Relaxed structures from a DFT study of SiCl2I adsorbed on Mo/Si-terminated tetragonal MoSi2(110)

They can include metastable forms and reference structures, such as a clean host or a free molecule. Learned potentials proposed many of the starting structures, and made any amorphous part.

A slab (Cl2IMo28Si57), relaxed in rev-vdW-DF2 with the first 42 atoms held:
88
Lattice="12.0174 0 0 -6.0044 10.4182 0 0 0 25" pbc="T T F"
Si 10.746 0.245 6
Mo 8.155 0.744 6
Si 5.564 1.243 6
Si 3.021 1.733 6
Mo 0.43 2.232 6
Si 9.857 2.732 6
Si 7.314 3.222 6
Mo 4.723 3.721 6
Si 2.132 4.22 6
Si -0.411 4.71 6
Mo -3.002 5.209 6
Si 6.424 5.708 6
Si 3.881 6.198 6
Mo 1.29 6.697 6
Si -1.301 7.197 6
Si -3.844 7.686 6
Mo 5.583 8.186 6
Si 2.992 8.685 6
Si 0.449 9.175 6
Mo -2.142 9.674 6
Si -4.733 10.173 6
Mo 0 0 8.274
Si 9.426 0.499 8.274
Si 6.884 0.989 8.274
Mo 4.293 1.488 8.274
Si 1.702 1.988 8.274
Si -0.841 2.477 8.274
Mo 8.585 2.977 8.274
Si 5.994 3.476 8.274
Si 3.451 3.966 8.274
Mo 0.86 4.465 8.274
Si -1.731 4.964 8.274
Si 7.744 5.454 8.274
Mo 5.153 5.953 8.274
Si 2.562 6.452 8.274
Si 0.019 6.942 8.274
Mo -2.572 7.441 8.274
Si 6.854 7.941 8.274
Si 4.312 8.431 8.274
Mo 1.721 8.93 8.274
Si -0.871 9.429 8.274
Si -3.413 9.919 8.274
Mo 8.153 0.727 10.531
Mo 0.433 2.261 10.549
Mo 4.733 3.724 10.516
Mo 9.014 5.206 10.519
Si 3.912 6.187 10.522
Mo 1.283 6.699 10.503
Si -1.326 7.198 10.533
Mo 5.581 8.172 10.538
Mo -2.146 9.671 10.513
Si 10.748 0.254 10.577
Si 5.565 1.237 10.566
Si 3.018 1.732 10.573
Si 9.859 2.728 10.583
Si 7.316 3.215 10.57
Si 2.138 4.225 10.563
Si -0.423 4.716 10.569
Si 6.441 5.699 10.578
Si -3.856 7.69 10.572
Si 2.994 8.694 10.576
Si 0.444 9.177 10.58
Si -4.738 10.18 10.574
Si 2.634 6.479 12.625
Mo 0.003 0.017 12.73
Mo 4.295 1.482 12.718
Mo 8.582 2.97 12.724
Si -0.072 6.933 12.71
Mo -2.589 7.431 12.71
Si 9.384 0.504 12.847
Si 6.907 0.991 12.844
Si 5.979 3.449 12.826
Si 3.465 3.909 12.794
Mo 0.916 4.578 12.798
Si 7.767 5.447 12.839
Mo 5.116 5.934 12.769
Si 4.361 8.475 12.836
Mo 1.697 8.87 12.783
Si -0.92 9.429 12.82
Si -3.397 9.905 12.832
Si 1.676 2.004 12.874
Si -0.79 2.506 12.889
Si -1.773 4.961 12.869
Si 6.805 7.945 12.869
Si 1.499 5.599 14.987
Cl 1.401 7.944 15.221
I 4.264 5.767 15.522
Cl 0.851 5.177 16.927

A slab (Cl2IMo28Si57), relaxed in rev-vdW-DF2 with the first 42 atoms held:
88
Lattice="12.0174 0 0 -6.0044 10.4182 0 0 0 25" pbc="T T F"
Si 10.746 0.245 6
Mo 8.155 0.744 6
Si 5.564 1.243 6
Si 3.021 1.733 6
Mo 0.43 2.232 6
Si 9.857 2.732 6
Si 7.314 3.222 6
Mo 4.723 3.721 6
Si 2.132 4.22 6
Si -0.411 4.71 6
Mo -3.002 5.209 6
Si 6.424 5.708 6
Si 3.881 6.198 6
Mo 1.29 6.697 6
Si -1.301 7.197 6
Si -3.844 7.686 6
Mo 5.583 8.186 6
Si 2.992 8.685 6
Si 0.449 9.175 6
Mo -2.142 9.674 6
Si -4.733 10.173 6
Mo 0 0 8.274
Si 9.426 0.499 8.274
Si 6.884 0.989 8.274
Mo 4.293 1.488 8.274
Si 1.702 1.988 8.274
Si -0.841 2.477 8.274
Mo 8.585 2.977 8.274
Si 5.994 3.476 8.274
Si 3.451 3.966 8.274
Mo 0.86 4.465 8.274
Si -1.731 4.964 8.274
Si 7.744 5.454 8.274
Mo 5.153 5.953 8.274
Si 2.562 6.452 8.274
Si 0.019 6.942 8.274
Mo -2.572 7.441 8.274
Si 6.854 7.941 8.274
Si 4.312 8.431 8.274
Mo 1.721 8.93 8.274
Si -0.871 9.429 8.274
Si -3.413 9.919 8.274
Mo 8.153 0.726 10.535
Mo 0.433 2.252 10.543
Mo 4.729 3.716 10.511
Mo 9.008 5.208 10.513
Si 3.897 6.193 10.543
Mo 1.29 6.697 10.512
Si -1.318 7.197 10.542
Mo 5.584 8.186 10.52
Mo -2.144 9.674 10.516
Si 10.748 0.249 10.578
Si 5.565 1.239 10.573
Si 3.02 1.734 10.582
Si 9.857 2.728 10.58
Si 7.315 3.214 10.568
Si 2.148 4.221 10.56
Si -0.426 4.716 10.561
Si 6.43 5.704 10.568
Si -3.852 7.689 10.568
Si 2.997 8.683 10.58
Si 0.444 9.173 10.579
Si -4.735 10.181 10.575
Mo 0.004 0.014 12.731
Mo 4.297 1.485 12.73
Mo 8.581 2.969 12.724
Mo 5.155 5.942 12.713
Si 2.606 6.431 12.736
Si -0.033 6.94 12.736
Mo -2.581 7.433 12.712
Si 9.39 0.502 12.847
Si 6.914 0.977 12.847
Si 5.98 3.473 12.822
Si 3.489 3.951 12.834
Mo 0.874 4.534 12.751
Si -1.772 4.959 12.836
Si 7.77 5.446 12.828
Si 6.822 7.947 12.839
Si 4.359 8.433 12.83
Mo 1.709 8.872 12.775
Si -0.914 9.432 12.823
Si -3.392 9.916 12.831
Si 1.672 2.019 12.877
Si -0.797 2.494 12.879
Si 0.991 5.198 15.131
I 1.532 8.011 15.518
Cl 2.548 4.55 16.385
Cl -0.696 5.167 16.383

A slab (Cl2IMo28Si57), relaxed in rev-vdW-DF2 with the first 42 atoms held:
88
Lattice="12.0174 0 0 -6.0044 10.4182 0 0 0 25" pbc="T T F"
Si 10.746 0.245 6
Mo 8.155 0.744 6
Si 5.564 1.243 6
Si 3.021 1.733 6
Mo 0.43 2.232 6
Si 9.857 2.732 6
Si 7.314 3.222 6
Mo 4.723 3.721 6
Si 2.132 4.22 6
Si -0.411 4.71 6
Mo -3.002 5.209 6
Si 6.424 5.708 6
Si 3.881 6.198 6
Mo 1.29 6.697 6
Si -1.301 7.197 6
Si -3.844 7.686 6
Mo 5.583 8.186 6
Si 2.992 8.685 6
Si 0.449 9.175 6
Mo -2.142 9.674 6
Si -4.733 10.173 6
Mo 0 0 8.274
Si 9.426 0.499 8.274
Si 6.884 0.989 8.274
Mo 4.293 1.488 8.274
Si 1.702 1.988 8.274
Si -0.841 2.477 8.274
Mo 8.585 2.977 8.274
Si 5.994 3.476 8.274
Si 3.451 3.966 8.274
Mo 0.86 4.465 8.274
Si -1.731 4.964 8.274
Si 7.744 5.454 8.274
Mo 5.153 5.953 8.274
Si 2.562 6.452 8.274
Si 0.019 6.942 8.274
Mo -2.572 7.441 8.274
Si 6.854 7.941 8.274
Si 4.312 8.431 8.274
Mo 1.721 8.93 8.274
Si -0.871 9.429 8.274
Si -3.413 9.919 8.274
Mo 8.162 0.745 10.513
Mo 0.424 2.237 10.511
Mo 4.72 3.701 10.543
Mo -3 5.227 10.535
Mo 1.292 6.698 10.516
Mo 5.582 8.185 10.52
Si 0.466 9.174 10.542
Mo -2.142 9.674 10.512
Si -4.749 10.178 10.543
Si 10.74 0.249 10.568
Si 5.579 1.237 10.56
Si 3.005 1.732 10.56
Si 9.855 2.739 10.568
Si 7.313 3.225 10.58
Si 2.133 4.219 10.582
Si -0.412 4.714 10.573
Si 6.423 5.704 10.578
Si 3.883 6.19 10.575
Si -1.296 7.198 10.578
Si -3.849 7.688 10.58
Si 3 8.682 10.569
Mo -0.002 0.01 12.713
Mo 8.589 2.984 12.724
Mo 0.856 4.468 12.73
Mo 5.149 5.939 12.731
Mo 1.729 8.938 12.713
Si -0.82 9.431 12.737
Si -3.457 9.94 12.736
Si 9.401 0.507 12.828
Si 6.924 0.994 12.837
Mo 4.279 1.419 12.751
Si 1.664 2.002 12.835
Si -0.827 2.48 12.822
Si -1.761 4.975 12.846
Si 7.78 5.451 12.847
Si 2.54 6.456 12.832
Si 0.063 6.939 12.822
Mo -2.561 7.498 12.775
Si 6.807 7.938 12.829
Si 4.344 8.425 12.839
Si 5.95 3.46 12.878
Si 3.481 3.934 12.877
Si 4.161 0.763 15.13
I -2.384 8.356 15.516
Cl 5.844 0.788 16.387
Cl 2.604 1.404 16.386

A slab (Cl2IMo28Si57), relaxed in rev-vdW-DF2 with the first 42 atoms held:
88
Lattice="12.0174 0 0 -6.0044 10.4182 0 0 0 25" pbc="T T F"
Si 10.746 0.245 6
Mo 8.155 0.744 6
Si 5.564 1.243 6
Si 3.021 1.733 6
Mo 0.43 2.232 6
Si 9.857 2.732 6
Si 7.314 3.222 6
Mo 4.723 3.721 6
Si 2.132 4.22 6
Si -0.411 4.71 6
Mo -3.002 5.209 6
Si 6.424 5.708 6
Si 3.881 6.198 6
Mo 1.29 6.697 6
Si -1.301 7.197 6
Si -3.844 7.686 6
Mo 5.583 8.186 6
Si 2.992 8.685 6
Si 0.449 9.175 6
Mo -2.142 9.674 6
Si -4.733 10.173 6
Mo 0 0 8.274
Si 9.426 0.499 8.274
Si 6.884 0.989 8.274
Mo 4.293 1.488 8.274
Si 1.702 1.988 8.274
Si -0.841 2.477 8.274
Mo 8.585 2.977 8.274
Si 5.994 3.476 8.274
Si 3.451 3.966 8.274
Mo 0.86 4.465 8.274
Si -1.731 4.964 8.274
Si 7.744 5.454 8.274
Mo 5.153 5.953 8.274
Si 2.562 6.452 8.274
Si 0.019 6.942 8.274
Mo -2.572 7.441 8.274
Si 6.854 7.941 8.274
Si 4.312 8.431 8.274
Mo 1.721 8.93 8.274
Si -0.871 9.429 8.274
Si -3.413 9.919 8.274
Mo 8.161 0.756 10.536
Mo 0.426 2.235 10.519
Si 7.346 3.222 10.53
Mo 4.713 3.722 10.504
Si 2.116 4.223 10.548
Mo -2.992 5.203 10.51
Mo 1.293 6.697 10.519
Mo 5.578 8.164 10.546
Mo -2.14 9.694 10.528
Si 10.744 0.238 10.582
Si 5.564 1.234 10.57
Si 3.009 1.734 10.576
Si 9.87 2.731 10.585
Si -0.418 4.716 10.569
Si 6.429 5.704 10.559
Si 3.872 6.196 10.567
Si -1.298 7.206 10.561
Si -3.844 7.694 10.565
Si 2.996 8.684 10.586
Si 0.45 9.171 10.575
Si -4.738 10.174 10.574
Si 6.014 3.404 12.63
Mo 0.852 4.477 12.712
Mo -2.568 7.452 12.706
Mo 1.721 8.92 12.73
Mo 6.006 10.414 12.73
Si 6.916 0.937 12.829
Mo 4.285 1.532 12.772
Si 1.645 1.992 12.831
Si -0.817 2.481 12.848
Mo 8.539 3.016 12.778
Si 3.402 3.991 12.756
Si -1.759 4.994 12.836
Si 7.783 5.527 12.768
Mo 5.201 5.836 12.798
Si 0.028 6.941 12.825
Si -0.901 9.437 12.842
Si -3.394 9.909 12.829
Si 9.393 0.513 12.872
Si 2.541 6.449 12.857
Si 6.827 7.957 12.868
Si 4.347 8.391 12.892
Si 5.663 4.769 15.007
Cl 7.736 3.635 15.241
I 4.403 2.338 15.53
Cl 5.633 5.556 16.942

A slab (Cl2IMo28Si57), relaxed in rev-vdW-DF2 with the first 42 atoms held:
88
Lattice="12.0174 0 0 -6.0044 10.4182 0 0 0 25" pbc="T T F"
Si 10.746 0.245 6
Mo 8.155 0.744 6
Si 5.564 1.243 6
Si 3.021 1.733 6
Mo 0.43 2.232 6
Si 9.857 2.732 6
Si 7.314 3.222 6
Mo 4.723 3.721 6
Si 2.132 4.22 6
Si -0.411 4.71 6
Mo -3.002 5.209 6
Si 6.424 5.708 6
Si 3.881 6.198 6
Mo 1.29 6.697 6
Si -1.301 7.197 6
Si -3.844 7.686 6
Mo 5.583 8.186 6
Si 2.992 8.685 6
Si 0.449 9.175 6
Mo -2.142 9.674 6
Si -4.733 10.173 6
Mo 0 0 8.274
Si 9.426 0.499 8.274
Si 6.884 0.989 8.274
Mo 4.293 1.488 8.274
Si 1.702 1.988 8.274
Si -0.841 2.477 8.274
Mo 8.585 2.977 8.274
Si 5.994 3.476 8.274
Si 3.451 3.966 8.274
Mo 0.86 4.465 8.274
Si -1.731 4.964 8.274
Si 7.744 5.454 8.274
Mo 5.153 5.953 8.274
Si 2.562 6.452 8.274
Si 0.019 6.942 8.274
Mo -2.572 7.441 8.274
Si 6.854 7.941 8.274
Si 4.312 8.431 8.274
Mo 1.721 8.93 8.274
Si -0.871 9.429 8.274
Si -3.413 9.919 8.274
Mo 8.157 0.758 10.527
Mo 0.439 2.235 10.525
Mo 4.717 3.723 10.53
Si -0.401 4.707 10.537
Mo 8.994 5.208 10.498
Mo 1.297 6.69 10.522
Mo 5.587 8.181 10.514
Mo -2.143 9.66 10.532
Si 10.75 0.235 10.568
Si 5.56 1.247 10.573
Si 3.017 1.731 10.583
Si 9.856 2.723 10.565
Si 7.302 3.22 10.572
Si 2.141 4.218 10.572
Si 6.415 5.707 10.564
Si 3.877 6.199 10.579
Si -1.305 7.198 10.564
Si -3.851 7.686 10.576
Si 2.998 8.684 10.562
Si 0.453 9.184 10.564
Si -4.724 10.169 10.574
Si -1.762 4.941 12.643
Mo 4.29 1.495 12.728
Mo 5.15 5.949 12.726
Mo 1.734 8.945 12.712
Mo 6.022 10.4 12.719
Si 9.418 0.476 12.816
Si 6.903 0.986 12.832
Si -0.808 2.414 12.806
Mo 8.625 2.984 12.772
Si 5.978 3.478 12.844
Mo 0.756 4.507 12.787
Si 7.735 5.46 12.808
Si 0.08 7.007 12.774
Mo -2.525 7.391 12.779
Si 6.84 7.922 12.836
Si 4.34 8.42 12.824
Si -0.879 9.468 12.828
Si 1.662 2.001 12.885
Si 3.45 3.97 12.86
Si 2.534 6.467 12.87
Si -3.373 9.916 12.859
Si -0.315 4.927 15.011
Cl -1.678 6.824 15.248
I 9.449 3.287 15.522
Cl 0.47 4.964 16.942
